Relaxed point defects in Cs3Zn3BiP2 (Cmcm)

Each is one defect in a periodic cell, named by the atoms that it adds and removes. Nearby atoms may have rearranged, and its site needn't be the most stable one. Unless it was free, the lattice is the bulk crystal's, which may come from another functional.

One interstitial P atom (Bi6Cs18P13Zn18, charge +2, atomic moments summing to 0.6 μB), loosely relaxed in r2SCAN:
55
Lattice="0 0 11.9814 -12.8467 0 0 -6.4234 -11.1309 0" pbc="T T T"
Cs -12.885 -0.206 0.015
P -2.208 -2.396 2.26
Bi -13.285 -4.465 2.737
Zn -4.398 -2.956 2.844
P -10.749 -8.689 2.938
Bi -6.389 -8.699 2.934
P -10.474 -1.107 2.926
Zn -16.799 -9.932 3.002
Zn -12.873 -9.641 2.966
P -14.92 -8.596 2.967
Zn -10.061 -6.555 2.963
Zn -15.321 -6.331 3.013
Zn -6.611 -6.031 2.983
P -8.602 -4.871 2.989
Zn -8.696 -2.544 2.977
Bi -6.372 -1.222 3.016
Zn -8.772 -9.858 3.08
P -4.49 -5.208 3.103
Zn -12.525 -1.849 3.32
P -1.77 -0.903 3.736
Cs -12.843 -7.358 5.934
Cs -17.073 -7.509 6.036
Cs -10.648 -3.768 5.999
Cs -6.483 -3.757 6.03
Cs -2.345 -3.658 6.009
Cs -10.699 -11.125 6.112
Cs -8.617 -0.024 6.077
Cs -8.613 -7.532 6.156
Cs -19.08 -10.928 6.285
P -14.99 -6.244 8.742
Zn -4.094 -4.889 8.823
Zn -12.843 -5.285 8.879
Bi -12.837 -2.549 8.917
P -4.306 -2.526 8.9
Bi -12.832 -9.918 9.012
P -8.549 -9.946 9.048
Zn -15.198 -8.572 8.957
Zn -10.47 -8.581 9.012
P -10.708 -6.241 8.95
Bi -6.428 -6.248 8.985
Zn -8.803 -4.851 8.964
P -8.557 -2.505 8.964
Zn -6.421 -1.537 8.954
Zn -10.467 -1.159 9.018
Zn -2.357 -1.171 8.951
P -17.109 -9.949 9.116
Zn -6.4 -8.986 9.085
Cs -2.366 -4.092 11.496
Cs -8.618 -7.503 11.835
Cs -17.038 -7.505 11.91
Cs -12.819 -7.363 11.943
Cs -10.64 -3.727 11.932
Cs -6.462 -3.727 11.879
Cs -4.141 -0.121 11.946
Cs -8.586 -0.011 11.911

One interstitial Bi atom (Bi7Cs18P12Zn18, charge +1), loosely relaxed in r2SCAN:
55
Lattice="0 0 11.9814 -12.8467 0 0 -6.4234 -11.1309 0" pbc="T T T"
Cs -8.587 -7.729 0.025
Cs -6.291 -3.656 0
Cs -2.261 -3.552 0.097
Bi -11.577 -2.571 1.329
Zn -12.908 -9.6 2.91
P -15.018 -8.589 2.933
P -10.791 -8.623 2.933
Zn -15.366 -6.294 2.897
P -8.575 -4.958 2.916
Bi -12.804 -4.88 2.947
Bi -6.573 -1.179 2.908
Zn -16.969 -9.918 3.043
Bi -6.468 -8.65 3.033
Zn -10.45 -6.32 2.958
Zn -6.46 -5.925 2.972
P -4.349 -4.908 3.021
Zn -8.926 -2.635 2.959
Zn -8.9 -9.952 3.095
Zn -4.241 -2.561 3.058
Zn -13.145 -1.859 3.291
P -2.418 -1.119 3.308
P -10.79 -1.149 3.517
Cs -12.941 -7.465 5.922
Cs -8.613 -7.479 5.916
Cs -6.434 -3.703 5.895
Cs -15.025 -11.048 6.015
Cs -17.068 -7.382 6.015
Cs -10.752 -3.696 5.968
Cs -10.78 -11.085 6.068
Cs -2.213 -3.679 6.066
Cs -6.512 -11.054 6.219
P -10.711 -6.262 8.501
Zn -8.71 -4.882 8.544
P -8.528 -2.489 8.686
Zn -6.421 -8.899 8.941
Zn -10.485 -8.549 8.894
Zn -12.812 -5.262 8.888
Zn -6.41 -1.527 8.91
Zn -10.448 -1.141 8.944
P -17.136 -9.91 8.966
P -8.569 -9.9 8.976
Zn -15.222 -8.534 8.956
P -14.967 -6.184 8.99
Bi -6.402 -6.185 9.017
Zn -4 -4.797 9.01
P -4.263 -2.476 8.996
Zn -2.329 -1.134 9.025
Bi -12.875 -9.911 9.057
Bi -12.776 -2.546 9.232
Cs -9.859 -4.546 11.327
Cs -6.565 -10.825 11.802
Cs -17.046 -7.418 11.912
Cs -12.87 -7.345 11.914
Cs -8.818 -0.071 11.933
Cs -10.692 -11.125 11.97

One interstitial Bi atom (Bi7Cs18P12Zn18, charge +3), loosely relaxed in r2SCAN:
55
Lattice="0 0 11.9814 -12.8467 0 0 -6.4234 -11.1309 0" pbc="T T T"
Bi -2.375 -2.104 2.28
P -10.947 -8.386 2.697
Zn -10.595 -6.12 2.83
Zn -12.891 -9.577 2.943
P -14.952 -8.601 2.945
P -8.693 -4.883 2.938
Bi -13.093 -4.66 2.922
Bi -6.399 -1.166 2.926
P -10.473 -1.147 2.918
Zn -16.746 -10.006 2.959
Zn -9.075 -9.543 2.954
Bi -6.382 -8.851 2.954
Zn -15.273 -6.332 3.008
Zn -6.727 -6.002 3.012
P -4.543 -5.368 2.999
Zn -8.681 -2.581 2.953
Zn -4.705 -3.13 3.105
Zn -12.523 -1.952 3.224
P -1.425 -0.174 3.731
Cs -12.82 -7.376 5.925
Cs -17.061 -7.511 6.034
Cs -8.65 -7.507 6.044
Cs -10.598 -3.73 6.02
Cs -2.263 -3.621 6.032
Cs -4.18 -0.063 6.02
Cs -8.576 -0.02 6.03
Cs -6.554 -3.723 6.1
Cs -18.872 -10.935 6.385
P -14.971 -6.218 8.696
Zn -12.809 -5.26 8.797
Zn -4.086 -4.872 8.806
Bi -12.796 -9.892 8.856
Zn -15.163 -8.545 8.921
Zn -10.415 -8.546 8.931
P -10.681 -6.215 8.906
Bi -6.424 -6.226 8.943
Bi -12.798 -2.525 8.914
P -4.264 -2.504 8.891
Zn -6.383 -1.509 8.919
Zn -2.318 -1.136 8.943
P -8.504 -9.908 8.995
Zn -8.787 -4.823 8.959
P -8.52 -2.474 8.962
Zn -10.415 -1.121 9.023
Zn -6.368 -8.929 9.075
P -17.061 -9.906 9.158
Cs -15.097 -4.135 11.453
Cs -10.693 -11.071 11.728
Cs -8.649 -7.387 11.827
Cs -12.897 -7.348 11.786
Cs -6.407 -3.697 11.826
Cs -14.945 -11.107 11.862
Cs -17.045 -7.49 11.873
Cs -10.634 -3.655 11.88
Cs -12.829 -0.077 11.869

One interstitial Bi atom (Bi7Cs18P12Zn18, charge -1), loosely relaxed in r2SCAN:
55
Lattice="0 0 11.9814 -12.8467 0 0 -6.4234 -11.1309 0" pbc="T T T"
Cs -8.616 -0.057 0.002
Cs -12.999 -7.413 0.067
Cs -8.559 -7.369 0.091
Cs -4.213 -0.222 0.076
Bi -4.372 -5.026 1.348
P -10.736 -1.276 2.897
Zn -16.919 -10.059 2.981
Zn -8.814 -10.064 3.015
Zn -12.882 -9.674 3.013
P -15.012 -8.692 3.004
P -10.738 -8.705 2.996
Bi -6.438 -8.711 3.005
Zn -15.3 -6.321 3.021
Zn -10.524 -6.342 3.019
Zn -6.44 -5.942 3.048
P -8.605 -4.965 3.037
Bi -12.873 -4.95 3.036
Zn -4.084 -2.712 3.019
Zn -8.841 -2.639 3.007
Zn -12.873 -2.222 3.01
Bi -6.469 -1.278 3.043
P -2.155 -1.27 3.031
P -4.331 -5.009 3.967
Cs -12.899 -7.455 5.943
Cs -4.183 -0.099 5.949
Cs -12.835 -0.045 5.942
Cs -8.649 -0.02 5.947
Cs -8.599 -7.422 5.959
Cs -10.6 -3.755 5.953
Cs -17.068 -7.628 6.084
Cs -14.934 -3.688 6.1
Cs -6.565 -3.667 6.087
P -17.092 -9.959 8.844
Zn -15.14 -8.58 8.939
Zn -12.807 -5.27 8.944
Zn -8.761 -4.862 8.948
Bi -12.744 -2.494 8.866
P -8.535 -2.489 8.863
Zn -6.371 -1.526 8.949
Zn -10.413 -1.134 8.902
Bi -12.782 -9.937 9.011
P -8.523 -9.926 9.006
Zn -6.392 -8.974 8.954
Zn -10.412 -8.552 9.015
P -14.947 -6.219 8.978
P -10.677 -6.226 8.974
Bi -6.387 -6.23 9.049
P -4.246 -2.514 9.014
Zn -2.325 -1.139 8.964
Zn -4.014 -4.854 9.071
Cs -17.048 -8.041 11.784
Cs -14.547 -3.455 11.821
Cs -6.97 -3.445 11.827
Cs -12.864 -0.038 11.95
Cs -10.708 -3.791 11.966

One interstitial Bi atom (Bi7Cs18P12Zn18, charge -3), loosely relaxed in r2SCAN:
55
Lattice="0 0 11.9814 -12.8467 0 0 -6.4234 -11.1309 0" pbc="T T T"
Cs -13.066 -7.317 0.084
Cs -8.536 -7.297 0.074
Cs -4.211 -0.222 0.083
Bi -4.281 -4.931 0.917
Zn -12.904 -9.602 2.95
P -10.734 -8.635 2.935
Zn -15.465 -6.158 2.927
Zn -6.235 -5.717 2.904
P -8.541 -4.883 2.919
Zn -4.056 -2.872 2.912
P -10.744 -1.193 2.909
Zn -16.938 -9.969 2.96
Zn -8.794 -10.022 2.951
P -15.029 -8.578 2.967
Bi -6.453 -8.587 2.977
Zn -10.498 -6.244 2.955
Bi -12.884 -4.902 3.046
Zn -8.826 -2.556 2.97
Zn -12.877 -2.156 3.005
Bi -6.44 -1.222 3.014
P -2.178 -1.241 3.009
P -4.33 -4.941 4.156
Cs -15.075 -11.091 5.911
Cs -6.446 -11.065 5.932
Cs -12.902 -7.408 5.896
Cs -8.618 -7.327 5.859
Cs -10.57 -3.683 5.913
Cs -4.186 -0.105 5.875
Cs -17.024 -7.548 6.034
Cs -6.561 -3.606 6.021
Cs -2.151 -3.702 6.13
Bi -12.753 -2.434 8.82
P -17.111 -9.902 8.86
Zn -6.423 -8.873 8.925
Zn -15.146 -8.503 8.943
Zn -8.759 -4.831 8.94
P -8.544 -2.435 8.864
Zn -6.358 -1.491 8.948
Zn -10.42 -1.071 8.908
Bi -12.795 -9.89 8.974
P -8.539 -9.883 8.986
Zn -10.425 -8.505 8.993
P -14.957 -6.165 8.985
P -10.696 -6.177 8.97
Bi -6.385 -6.162 8.959
Zn -12.831 -5.236 8.968
P -4.255 -2.483 8.979
Zn -2.371 -1.097 8.98
Zn -4.016 -4.803 9.632
Cs -17.076 -8.009 11.791
Cs -6.967 -3.403 11.824
Cs -6.465 -11.065 11.921
Cs -14.417 -3.32 11.923
Cs -15.038 -11.119 11.979
Cs -10.675 -3.718 11.961

One interstitial Bi atom (Bi7Cs18P12Zn18, charge +2, atomic moments summing to 0.7 μB), relaxed in r2SCAN:
55
Lattice="0 0 11.9814 -12.8467 0 0 -6.4234 -11.1309 0" pbc="T T T"
P -11.159 -8.321 2.197
Bi -2.091 -1.44 2.687
Zn -12.987 -9.581 2.83
Bi -6.337 -8.706 2.823
Zn -10.583 -6.162 2.826
P -8.643 -4.935 2.943
Bi -6.43 -1.168 2.905
Zn -16.851 -10.069 3.012
Zn -9.509 -9.466 2.956
P -15.062 -8.653 3.03
Zn -15.337 -6.373 2.965
Zn -6.592 -5.943 3.038
P -4.436 -5.127 2.971
Bi -13.007 -4.98 2.958
Zn -4.404 -2.845 3.027
Zn -8.709 -2.622 2.964
Zn -12.434 -2.431 2.966
P -10.551 -1.233 3.068
P -7.942 -10.412 4.111
Cs -12.819 -7.494 5.932
Cs -17.081 -7.511 6.014
Cs -8.606 -7.509 6.024
Cs -10.592 -3.816 6.014
Cs -6.465 -3.723 6.035
Cs -2.199 -3.721 6.034
Cs -8.492 -0.045 6.019
Cs -4.217 -0.145 6.099
Cs -12.26 -0.199 6.278
P -14.989 -6.212 8.78
Zn -12.825 -5.282 8.83
Bi -12.83 -9.935 8.909
P -8.512 -9.947 8.93
Zn -6.38 -8.984 8.94
Zn -15.182 -8.564 8.89
Zn -10.441 -8.589 8.891
P -10.69 -6.251 8.856
Bi -6.406 -6.246 8.924
Zn -8.769 -4.879 8.92
Zn -4.059 -4.861 8.871
P -4.254 -2.523 8.917
P -8.516 -2.524 8.958
Zn -6.384 -1.548 8.965
Zn -10.397 -1.161 9.034
Zn -2.293 -1.17 8.951
P -17.074 -9.939 9.071
Bi -12.796 -2.583 9.056
Cs -13.094 -7.255 11.662
Cs -4.256 -0.018 11.731
Cs -17.061 -7.455 11.834
Cs -8.627 -7.436 11.762
Cs -2.314 -3.862 11.77
Cs -15.03 -11.12 11.911
Cs -10.579 -3.8 11.871
Cs -6.446 -3.739 11.871
Cs -12.765 -0.002 11.859

One interstitial Bi atom (Bi7Cs18P12Zn18, charge -2, atomic moments summing to 0.3 μB), loosely relaxed in r2SCAN:
55
Lattice="0 0 11.9814 -12.8467 0 0 -6.4234 -11.1309 0" pbc="T T T"
Cs -8.613 -0.064 0.012
Cs -13.017 -7.414 0.075
Cs -8.552 -7.359 0.089
Cs -4.227 -0.233 0.082
Bi -4.332 -5.02 1.272
P -10.741 -1.269 2.922
Zn -16.925 -10.058 2.99
Zn -8.806 -10.069 3.01
Zn -12.889 -9.677 3.013
P -15.014 -8.683 3.02
P -10.737 -8.707 2.986
Bi -6.443 -8.69 2.998
Zn -15.331 -6.304 3.017
Zn -10.511 -6.337 3.01
Zn -6.378 -5.898 3.013
Bi -12.872 -4.958 3.027
P -8.582 -4.963 3.019
Zn -4.074 -2.768 3.009
Zn -8.84 -2.637 3.009
Zn -12.875 -2.219 3.021
Bi -6.461 -1.286 3.043
P -2.164 -1.278 3.029
P -4.323 -5.002 4.047
Cs -12.884 -7.453 5.936
Cs -8.605 -7.408 5.937
Cs -10.605 -3.739 5.943
Cs -4.192 -0.12 5.937
Cs -8.649 -0.025 5.947
Cs -0.014 -0.019 5.961
Cs -17.059 -7.638 6.069
Cs -14.919 -3.694 6.083
Cs -6.564 -3.68 6.08
Bi -12.742 -2.491 8.843
P -17.1 -9.965 8.861
Zn -6.399 -8.96 8.943
Zn -15.149 -8.578 8.933
P -8.537 -2.492 8.872
Zn -6.37 -1.533 8.949
Zn -10.412 -1.133 8.919
Bi -12.792 -9.938 9.005
P -8.528 -9.928 9.009
Zn -10.417 -8.556 9.016
P -14.944 -6.226 8.964
P -10.682 -6.229 8.99
Bi -6.393 -6.235 9.034
Zn -12.812 -5.276 8.958
Zn -8.76 -4.869 8.95
P -4.245 -2.515 8.987
Zn -2.332 -1.141 8.963
Zn -4.019 -4.859 9.116
Cs -17.054 -8.044 11.796
Cs -6.946 -3.469 11.833
Cs -14.568 -3.463 11.868
Cs -0.036 -0.019 11.945
Cs -10.703 -3.763 11.976

One interstitial Cs atom (Bi6Cs19P12Zn18, charge +1), loosely relaxed in r2SCAN:
55
Lattice="0 0 11.9814 -12.8467 0 0 -6.4234 -11.1309 0" pbc="T T T"
Cs -10.785 -10.973 0.002
Cs -10.524 -3.706 0
Cs -6.408 -3.703 0.034
Cs -12.731 -0.039 0.042
Cs -4.706 -7.958 0.084
Cs -12.177 -7.659 0.148
Cs -8.489 -7.355 0.06
Cs -2.293 -2.661 0.33
P -14.983 -8.607 2.791
Bi -12.849 -4.89 2.851
P -4.285 -4.92 2.925
Zn -16.892 -10.01 3.024
Zn -12.87 -9.609 3.031
Zn -15.233 -6.286 3
Zn -10.456 -6.279 3.049
Zn -6.416 -5.91 3.031
Zn -8.796 -2.595 3.026
P -10.694 -1.222 2.99
Bi -6.434 -1.196 3.042
Zn -8.825 -10.005 3.115
P -10.711 -8.647 3.118
P -8.543 -4.924 3.072
Zn -12.836 -2.144 3.106
Bi -6.467 -8.67 3.156
Zn -4.095 -2.555 3.161
P -2.137 -1.171 3.328
Cs -12.788 -7.467 5.882
Cs -17.129 -7.444 5.92
Cs -15.082 -11.112 6.013
Cs -10.641 -3.725 6.006
Cs -6.406 -3.714 6.032
Cs -2.151 -3.672 5.951
Cs -10.631 -11.129 6.108
Cs -8.637 -7.417 6.066
Cs -12.814 -0.021 6.109
P -14.953 -6.225 8.393
Zn -12.805 -5.31 8.821
Zn -15.221 -8.533 8.887
Zn -3.985 -4.833 8.869
P -17.117 -9.95 8.988
Bi -12.851 -9.888 9.001
Zn -6.398 -8.962 9.012
Zn -10.432 -8.56 9.013
P -10.663 -6.228 9.011
Bi -6.354 -6.214 9.049
Zn -8.741 -4.839 9.012
P -8.526 -2.491 8.958
Zn -6.391 -1.52 9.019
Zn -10.457 -1.163 9.02
Zn -2.325 -1.14 9.042
Bi -12.839 -2.577 9.096
P -4.248 -2.507 9.122
P -8.528 -9.92 9.166
Cs -14.947 -5.845 11.626
Cs -8.603 -0.051 11.97

One interstitial Zn atom (Bi6Cs18P12Zn19, charge +2), loosely relaxed in r2SCAN:
55
Lattice="0 0 11.9814 -12.8467 0 0 -6.4234 -11.1309 0" pbc="T T T"
Zn -16.978 -10.033 2.965
Zn -8.748 -10.014 2.968
Zn -12.855 -9.912 3.003
P -10.75 -8.66 2.997
P -14.96 -8.647 2.997
Bi -6.429 -8.613 2.975
Zn -12.834 -7.43 2.953
Zn -15.28 -6.289 2.976
Zn -10.453 -6.267 2.992
Zn -6.441 -5.896 2.975
P -4.306 -4.967 2.963
P -8.565 -4.94 2.99
Bi -12.875 -4.791 2.994
Zn -4.03 -2.657 2.958
Zn -8.842 -2.645 2.976
Zn -12.86 -1.874 2.973
Bi -6.433 -1.388 2.999
P -10.682 -1.233 2.97
P -2.188 -1.208 2.971
Cs -17.052 -7.424 6.024
Cs -8.654 -7.42 6.019
Cs -10.609 -3.692 6.039
Cs -6.429 -3.749 6.049
Cs -2.255 -3.687 6.04
Cs -8.65 -0.026 6.018
Cs -4.206 -0.022 6.018
Cs -6.437 -11.068 6.072
Cs -12.869 -7.377 6.272
Bi -12.845 -9.973 8.983
P -17.131 -9.909 8.96
P -8.562 -9.889 8.977
Zn -6.418 -8.93 8.962
Zn -15.215 -8.551 8.957
Zn -10.471 -8.542 8.962
P -14.978 -6.175 8.962
P -10.703 -6.186 8.954
Bi -6.421 -6.216 8.988
Zn -12.835 -5.153 8.962
Zn -8.775 -4.836 8.957
Zn -4.05 -4.836 8.972
Bi -12.845 -2.461 8.969
P -8.557 -2.484 8.98
P -4.279 -2.5 8.97
Zn -6.414 -1.561 8.971
Zn -10.452 -1.111 8.962
Zn -2.378 -1.107 8.963
Cs -12.855 -7.328 11.635
Cs -6.429 -11.058 11.86
Cs -17.034 -7.428 11.926
Cs -8.672 -7.419 11.935
Cs -10.613 -3.697 11.909
Cs -6.427 -3.731 11.912
Cs -2.244 -3.69 11.907
Cs -8.643 -0.018 11.941
Cs -4.215 -0.021 11.94

One interstitial Zn atom (Bi6Cs18P12Zn19, charge +1, atomic moments summing to 0.4 μB), loosely relaxed in r2SCAN:
55
Lattice="0 0 11.9814 -12.8467 0 0 -6.4234 -11.1309 0" pbc="T T T"
Zn -16.971 -10.028 3.041
Zn -8.756 -10.009 3
Zn -12.865 -9.887 2.96
P -14.972 -8.664 2.952
P -10.751 -8.658 2.98
Bi -6.433 -8.63 2.983
Zn -12.854 -7.408 2.959
Zn -15.263 -6.289 2.973
Zn -10.475 -6.26 2.99
Zn -6.434 -5.912 2.969
P -4.303 -4.965 2.961
P -8.56 -4.95 2.974
Bi -12.866 -4.748 3.023
Zn -4.014 -2.65 2.971
Zn -8.839 -2.65 2.973
Zn -12.858 -1.911 2.961
Bi -6.424 -1.38 3.002
P -10.677 -1.234 2.956
P -2.175 -1.199 2.978
Cs -6.436 -11.07 6.033
Cs -17.048 -7.439 5.991
Cs -8.673 -7.439 5.993
Cs -6.433 -3.756 6.033
Cs -10.61 -3.685 6.024
Cs -2.252 -3.708 6.021
Cs -8.637 -0.021 5.993
Cs -4.222 -0.026 5.992
Cs -12.867 -7.374 6.256
Bi -12.85 -9.959 8.984
P -17.132 -9.914 8.962
P -8.562 -9.893 8.975
Zn -6.419 -8.934 8.96
Zn -15.221 -8.55 8.962
Zn -10.47 -8.541 8.964
P -14.977 -6.178 8.969
P -10.705 -6.187 8.952
Bi -6.419 -6.221 8.982
Zn -12.837 -5.155 8.96
Zn -8.776 -4.84 8.961
Zn -4.051 -4.84 8.968
Bi -12.845 -2.457 8.966
P -8.555 -2.488 8.979
P -4.28 -2.503 8.97
Zn -6.414 -1.553 8.967
Zn -10.448 -1.112 8.961
Zn -2.383 -1.109 8.964
Cs -12.853 -7.343 11.671
Cs -6.438 -11.071 11.897
Cs -17.028 -7.431 11.949
Cs -10.625 -3.695 11.924
Cs -6.421 -3.727 11.917
Cs -2.237 -3.682 11.93
Cs -10.63 -11.116 11.97
Cs -8.663 -7.406 11.953
Cs -8.65 -0.015 11.964

P in place of one Cs atom (Bi6Cs17P13Zn18, charge +2), loosely relaxed in r2SCAN:
54
Lattice="0 0 11.9814 -12.8467 0 0 -6.4234 -11.1309 0" pbc="T T T"
Cs -16.905 -7.675 0.035
Cs -12.936 -7.479 0.014
Cs -4.08 -0.052 0.022
Cs -12.457 -0.015 0.027
Cs -8.665 -7.382 0.065
Cs -6.349 -3.772 0.054
Bi -7.508 -0.425 1.624
Zn -12.862 -9.302 2.927
Zn -9.13 -2.624 2.883
Zn -8.817 -9.897 3.019
Bi -6.432 -8.611 3.001
Zn -10.527 -6.199 3.031
Zn -6.506 -5.907 2.979
P -4.342 -4.973 3.007
Bi -12.88 -4.873 2.971
P -8.586 -4.857 2.973
Zn -3.537 -2.869 3.029
P -2.145 -1.107 3.04
Zn -16.887 -9.975 3.094
P -10.713 -8.556 3.09
Zn -15.219 -6.234 3.08
Zn -12.91 -2.176 3.094
P -15.017 -8.553 3.301
P -10.829 -1.158 3.319
Cs -8.644 -7.388 6.047
Cs -4.305 -7.402 6.045
Cs -10.719 -3.754 6.022
Cs -6.366 -3.737 5.966
Cs -8.56 -0.017 6.017
Cs -6.487 -11.109 6.065
Cs -12.837 -7.397 6.111
Cs -4.246 -0.035 6.066
Cs -14.983 -3.801 6.176
P -8.553 -2.61 8.608
P -17.176 -9.946 8.807
Zn -8.78 -4.925 8.944
P -8.591 -9.956 9.002
Zn -6.455 -8.975 8.987
Zn -15.357 -8.525 8.952
P -14.977 -6.216 9.008
Zn -4.076 -4.889 9.021
Bi -12.794 -2.475 9.035
P -4.284 -2.539 8.966
Zn -2.346 -1.179 9.028
Zn -10.337 -1.108 8.96
Bi -6.423 -6.256 9.089
P -10.739 -6.24 9.091
Zn -12.845 -5.219 9.084
Zn -6.458 -1.702 9.09
Bi -12.94 -9.991 9.212
Zn -10.393 -8.522 9.167
P -7.81 -0.364 11.061
Cs -10.413 -3.501 11.849
Cs -15.015 -3.781 11.876

P in place of one Cs atom (Bi6Cs17P13Zn18, charge +4), loosely relaxed in r2SCAN:
54
Lattice="0 0 11.9814 -12.8467 0 0 -6.4234 -11.1309 0" pbc="T T T"
Cs -17.108 -7.625 0.024
Cs -8.566 -7.633 0.021
Cs -6.454 -3.773 0.043
Cs -2.198 -3.688 0.062
Cs -10.682 -3.642 0.08
Cs -3.986 -0.109 0.069
Cs -8.831 -0.023 0.061
Cs -12.851 -7.494 0.166
Bi -6.454 -1.263 2.924
Zn -8.74 -10.094 3.04
Zn -12.831 -9.699 2.97
P -15.023 -8.681 3.024
P -10.726 -8.68 3.015
Bi -6.452 -8.688 3.036
Zn -10.438 -6.381 3.023
Zn -15.187 -6.346 3.012
Zn -6.41 -5.985 3.025
P -8.613 -4.975 3.049
P -4.313 -4.965 3.016
Zn -12.837 -2.185 3.014
Zn -16.859 -10.094 3.061
Bi -12.874 -4.922 3.075
Zn -4.015 -2.682 3.07
Zn -8.781 -2.648 3.064
P -2.194 -1.281 3.171
P -10.722 -1.248 3.166
Cs -12.848 -7.531 5.925
Cs -4.363 -0.022 5.899
Cs -19.225 -11.097 6.007
Cs -17.022 -7.373 5.975
Cs -8.678 -7.385 5.999
Cs -6.441 -3.742 6
Cs -8.513 -0.008 5.988
Cs -10.732 -3.666 6.105
Cs -2.164 -3.711 6.087
P -8.699 -9.967 8.667
P -16.874 -9.823 8.748
Zn -2.623 -1.211 8.819
Zn -6.073 -8.814 9.036
Zn -15.03 -8.459 8.969
P -15.009 -6.15 9.012
Bi -6.452 -6.208 9.025
Zn -4.093 -4.862 9.02
Zn -8.781 -4.784 9.03
P -4.415 -2.585 8.999
P -8.575 -2.488 8.989
Zn -6.472 -1.519 9.02
Zn -10.279 -0.96 9.003
Bi -12.775 -9.953 9.148
Zn -10.545 -8.484 9.066
P -10.649 -6.171 9.093
Zn -12.834 -5.728 9.074
Bi -12.878 -1.873 9.428
P -7.271 -10.6 10.161

P in place of one Cs atom (Bi6Cs17P13Zn18, charge -2), loosely relaxed in r2SCAN:
54
Lattice="0 0 11.9814 -12.8467 0 0 -6.4234 -11.1309 0" pbc="T T T"
Cs -16.947 -7.605 0.015
Cs -8.667 -7.306 0.004
Cs -2.246 -3.661 0.048
Cs -12.934 -7.516 0.057
Cs -10.767 -3.666 0.227
Cs -6.282 -3.718 0.175
Zn -16.892 -10.035 3.006
Zn -8.836 -10.009 3.031
Bi -6.451 -8.651 3.024
Zn -15.275 -6.307 3.018
Zn -10.51 -6.301 3.022
Zn -6.459 -5.924 3.034
Bi -12.919 -4.94 3.013
P -4.311 -4.944 3.025
P -2.168 -1.209 3.026
Zn -12.886 -9.614 3.057
P -15.006 -8.618 3.081
P -10.742 -8.649 3.051
P -8.587 -4.925 3.08
Zn -8.813 -2.57 3.097
Zn -4.1 -2.569 3.059
Zn -12.887 -2.172 3.059
Bi -6.458 -1.198 3.109
P -10.745 -1.238 3.152
Cs -15.064 -10.847 5.939
Cs -10.847 -3.804 5.943
Cs -6.213 -3.845 5.95
Cs -17.074 -7.379 6.045
Cs -12.866 -7.349 6.035
Cs -8.643 -7.297 6.11
Cs -2.225 -3.67 6.063
Cs -12.776 -0.002 6.082
Cs -4.22 -0.021 6.107
P -8.512 -2.406 7.926
P -17.12 -9.849 8.883
Bi -12.855 -9.844 8.979
Zn -6.403 -8.879 9.021
Zn -15.203 -8.5 9.001
Zn -10.483 -8.458 9.024
P -14.962 -6.138 9.034
Bi -12.822 -2.457 9.042
Zn -6.489 -1.493 9.027
P -8.553 -9.836 9.085
P -10.673 -6.101 9.051
Bi -6.395 -6.12 9.11
Zn -12.818 -5.186 9.078
Zn -4.021 -4.781 9.073
Zn -8.761 -4.57 9.102
P -4.288 -2.453 9.057
Zn -10.339 -1.079 9.087
Zn -2.347 -1.073 9.079
P -8.528 -2.277 10.175
Cs -18.919 -11.127 11.971
Cs -4.432 -0.024 11.979

P in place of one Cs atom (Bi6Cs17P13Zn18, charge -4), relaxed in r2SCAN:
54
Lattice="0 0 11.9814 -12.8467 0 0 -6.4234 -11.1309 0" pbc="T T T"
Cs -16.898 -7.872 0.003
Cs -4.474 -0.014 0.028
Cs -12.729 -0.132 0.098
P -9.184 -0.686 0.422
Zn -16.271 -10.562 2.408
Zn -9.005 -2.312 2.545
Zn -6.561 -5.89 2.832
P -8.639 -4.766 2.784
Zn -8.775 -9.93 2.908
Bi -6.411 -8.606 2.932
Zn -10.496 -6.221 2.887
P -4.366 -4.95 2.925
P -2.212 -1.186 2.929
P -10.715 -8.586 2.958
Zn -15.3 -6.339 2.958
Bi -12.94 -4.931 2.955
Zn -4.137 -2.573 3.025
Zn -12.831 -9.586 3.085
Zn -12.94 -2.171 3.083
P -14.958 -8.655 3.155
Bi -6.443 -1.176 3.287
P -10.88 -1.262 3.584
Cs -17.069 -7.553 5.9
Cs -8.669 -7.401 5.927
Cs -10.552 -3.751 5.939
Cs -6.496 -3.834 5.885
Cs -10.475 -11.117 5.992
Cs -6.465 -10.991 6.022
Cs -12.847 -7.368 5.978
Cs -2.247 -3.694 5.99
Cs -8.801 -0.082 6.11
Bi -12.809 -9.935 8.828
P -8.475 -2.483 8.793
P -17.075 -9.943 8.921
Zn -15.209 -8.539 8.934
P -10.696 -6.196 8.937
Bi -12.714 -2.413 8.924
Zn -6.352 -1.581 8.883
Zn -10.457 -8.541 8.962
P -14.944 -6.195 8.963
Bi -6.378 -6.232 9.007
Zn -12.841 -5.123 8.957
Zn -4.025 -4.852 8.983
Zn -8.746 -4.816 8.963
P -4.219 -2.5 8.972
Zn -2.259 -1.17 9.011
P -8.537 -9.907 9.084
Zn -6.359 -8.991 9.063
Zn -9.633 -0.723 10.06
Cs -8.635 -7.402 11.932
Cs -10.758 -3.805 11.866
Cs -12.971 -7.634 11.98
Cs -2.323 -3.72 11.978
Cs -6.692 -3.315 11.953
